Relaxed structures: I4/mmm ZrAl3(001) on P-6m2 WC(10-10)

1 cell of ZrAl3(001) on 2 of WC(10-10), with [100] along [1-213]; the film is strained by +2.9% and +0.3% in the plane and −0.9% along its normal. The learned potential PET-MAD placed the film on the substrate, for up to three pairs of terminations. DFT then relaxed up to 6 Å on each side of the interface, with the rest of the substrate held and the rest of the film rigid, and the same atoms of each slab alone.

The interface (12 Al, 10 C, 10 W and 4 Zr atoms), relaxed in r2SCAN+rVV10:
36
Lattice="2.8329 2.9049 0 -2.8329 2.9049 0 0 0 40.32" pbc="T T F"
W -0.002 2.905 6.53
W 2.83 2.905 6.53
C 1.413 1.452 7.256
C 1.413 4.357 7.256
W -0.001 1.452 8.961
W -0.002 4.357 8.961
C -1.421 2.905 9.817
C 1.411 2.905 9.817
W 0 0 11.491
W 0 2.905 11.491
C -1.416 1.453 12.329
C 1.416 1.453 12.329
W 0 1.453 14.005
W 0 4.358 14.009
C -1.416 2.905 14.847
C 1.417 2.905 14.847
W 0 2.918 16.526
W 0 5.798 16.526
C -1.393 4.358 17.34
C 1.394 4.358 17.339
Al 0 1.454 18.943
Zr 0.001 4.359 19.213
Al -1.416 2.907 21.183
Al 1.417 2.907 21.183
Zr 0.001 4.36 23.172
Al 0.001 1.455 23.327
Al -1.415 2.906 25.424
Al 1.417 2.909 25.428
Al -0.001 4.36 27.541
Zr -0.001 1.454 27.67
Al -1.423 2.905 29.662
Al 1.414 2.906 29.663
Zr -0.004 1.454 31.675
Al -0.006 4.36 31.781
Al -1.421 2.91 33.848
Al 1.414 2.907 33.845

The strained slab of I4/mmm ZrAl3(001) alone (12 Al and 4 Zr atoms), relaxed in r2SCAN+rVV10:
16
Lattice="2.8329 2.9049 0 -2.8329 2.9049 0 0 0 28" pbc="T T F"
Al 0 1.46 6.619
Zr 0 4.365 6.743
Al -1.416 2.913 8.691
Al 1.417 2.913 8.691
Zr 0 4.365 10.715
Al 0 1.46 10.829
Al -1.415 2.911 12.971
Al 1.417 2.914 12.974
Al -0.001 4.366 15.088
Zr -0.001 1.46 15.216
Al -1.423 2.91 17.208
Al 1.414 2.912 17.209
Zr -0.004 1.459 19.222
Al -0.006 4.365 19.328
Al -1.421 2.916 21.394
Al 1.414 2.912 21.391

The interface (12 Al, 10 C, 10 W and 4 Zr atoms), relaxed in r2SCAN+rVV10:
36
Lattice="2.8329 2.9049 0 -2.8329 2.9049 0 0 0 40.32" pbc="T T F"
W -0.002 2.905 6.571
W 2.83 2.905 6.571
C 1.413 1.452 7.297
C 1.413 4.357 7.297
W -0.001 1.452 9.002
W -0.002 4.357 9.002
C -1.421 2.905 9.858
C 1.411 2.905 9.858
W 0 0 11.532
W 0 2.905 11.532
C -1.416 1.453 12.371
C 1.416 1.453 12.371
W 0 1.452 14.045
W 0 4.357 14.045
C -1.416 2.905 14.889
C 1.417 2.905 14.882
W 0.003 2.905 16.557
W 2.83 2.905 16.557
C 1.417 1.47 17.383
C 1.417 4.338 17.383
Al 0 1.451 18.959
Al 0 4.356 18.959
Al 1.416 2.903 21.075
Zr -1.417 2.903 21.163
Al 0 1.45 23.17
Al 0 4.354 23.17
Zr -1.416 2.902 25.165
Al 1.416 2.902 25.292
Al 0.001 1.453 27.409
Al 0.001 4.354 27.405
Al -1.415 2.903 29.475
Zr 1.419 2.901 29.649
Al -0.001 1.452 31.65
Al 0.001 4.359 31.651
Zr 1.412 2.902 33.589
Al -1.422 2.906 33.777

The strained slab of I4/mmm ZrAl3(001) alone (12 Al and 4 Zr atoms), relaxed in r2SCAN+rVV10:
16
Lattice="2.8329 2.9049 0 -2.8329 2.9049 0 0 0 28" pbc="T T F"
Al 0.001 1.442 6.611
Al 0.001 4.347 6.612
Zr -1.415 2.895 8.734
Al 1.417 2.895 8.688
Al 0.002 1.442 10.788
Al 0.001 4.348 10.788
Zr -1.414 2.894 12.783
Al 1.419 2.895 12.911
Al 0.004 1.446 15.027
Al 0.004 4.347 15.024
Al -1.412 2.896 17.093
Zr 1.422 2.894 17.268
Al 0.002 1.445 19.269
Al 0.003 4.352 19.27
Zr 1.415 2.895 21.207
Al -1.42 2.898 21.396
